Relaxed crystal structures

PbBi2S4 (R-3m), relaxed in r2SCAN+rVV10:
{"group": "R-3m", "cell": {"a": 4.066, "c": 38.372}, "sites": [["Pb", "3a", 0, 0, 0], ["Bi", "6c", 0, 0, 0.428], ["S", "6c", 0, 0, 0.131], ["S", "6c", 0, 0, 0.2869]]}

BaBi2S4 (R-3m), relaxed in r2SCAN+rVV10:
{"group": "R-3m", "cell": {"a": 4.156, "c": 39.028}, "sites": [["Ba", "3a", 0, 0, 0], ["Bi", "6c", 0, 0, 0.4308], ["S", "6c", 0, 0, 0.1319], ["S", "6c", 0, 0, 0.2832]]}

CaBi2S4 (R-3m), relaxed in r2SCAN+rVV10:
{"group": "R-3m", "cell": {"a": 4.022, "c": 38.027}, "sites": [["Ca", "3a", 0, 0, 0], ["Bi", "6c", 0, 0, 0.4258], ["S", "6c", 0, 0, 0.1298], ["S", "6c", 0, 0, 0.291]]}

Ba4Bi2S7 (R-3m), relaxed in r2SCAN+rVV10:
{"group": "R-3m", "cell": {"a": 4.332, "c": 71.585}, "sites": [["Ba", "6c", 0, 0, 0.3066], ["Ba", "6c", 0, 0, 0.0803], ["Bi", "6c", 0, 0, 0.4647], ["S", "3a", 0, 0, 0], ["S", "6c", 0, 0, 0.3869], ["S", "6c", 0, 0, 0.2269], ["S", "6c", 0, 0, 0.1486]]}

Pb3Bi2S6 (R-3m), relaxed in r2SCAN+rVV10:
{"group": "R-3m", "cell": {"a": 4.11, "c": 59.041}, "sites": [["Pb", "3a", 0, 0, 0], ["Pb", "6c", 0, 0, 0.2735], ["Bi", "6c", 0, 0, 0.4538], ["S", "6c", 0, 0, 0.3631], ["S", "6c", 0, 0, 0.0894], ["S", "6c", 0, 0, 0.1897]]}

Bi2S3 (R-3m), relaxed in r2SCANh:
{"group": "R-3m", "cell": {"a": 4.026, "c": 29.217}, "sites": [["Bi", "6c", 0, 0, 0.3973], ["S", "3a", 0, 0, 0], ["S", "6c", 0, 0, 0.2209]]}

PbBi2S4 (Pnma), relaxed in r2SCAN+rVV10:
{"group": "Pnma", "cell": {"a": 11.775, "b": 4.077, "c": 14.529}, "sites": [["Pb", "4c", 0.2465, 0.25, 0.1522], ["Bi", "4c", 0.0682, 0.25, 0.8915], ["Bi", "4c", 0.0999, 0.25, 0.4008], ["S", "4c", 0.0167, 0.25, 0.2134], ["S", "4c", 0.0548, 0.25, 0.591], ["S", "4c", 0.2628, 0.25, 0.7998], ["S", "4c", 0.3374, 0.25, 0.5128]]}

PbBi2S4 (P-6), relaxed in r2SCAN+rVV10:
{"group": "P-6", "cell": {"a": 21.306, "c": 4.082}, "sites": [["Pb", "1a", 0, 0, 0], ["Pb", "1c", "1/3", "2/3", 0], ["Pb", "1f", "2/3", "1/3", 0.5], ["Pb", "3j", 0.087, 0.2373, 0], ["Pb", "3k", 0.5121, 0.4157, 0.5], ["Bi", "3j", 0.1353, 0.473, 0], ["Bi", "3j", 0.3, 0.293, 0], ["Bi", "3j", 0.4505, 0.222, 0], ["Bi", "3k", 0.1334, 0.6655, 0.5], ["Bi", "3k", 0.2179, 0.1081, 0.5], ["Bi", "3k", 0.369, 0.0395, 0.5], ["S", "3j", 0.0217, 0.5936, 0], ["S", "3j", 0.1581, 0.1441, 0], ["S", "3j", 0.2273, 0.7281, 0], ["S", "3j", 0.2818, 0.0587, 0], ["S", "3j", 0.4424, 0.0191, 0], ["S", "3j", 0.5609, 0.3499, 0], ["S", "3k", 0.0198, 0.1246, 0.5], ["S", "3k", 0.0897, 0.772, 0.5], ["S", "3k", 0.0989, 0.3674, 0.5], ["S", "3k", 0.1967, 0.5786, 0.5], ["S", "3k", 0.381, 0.2661, 0.5], ["S", "3k", 0.5106, 0.1876, 0.5]]}
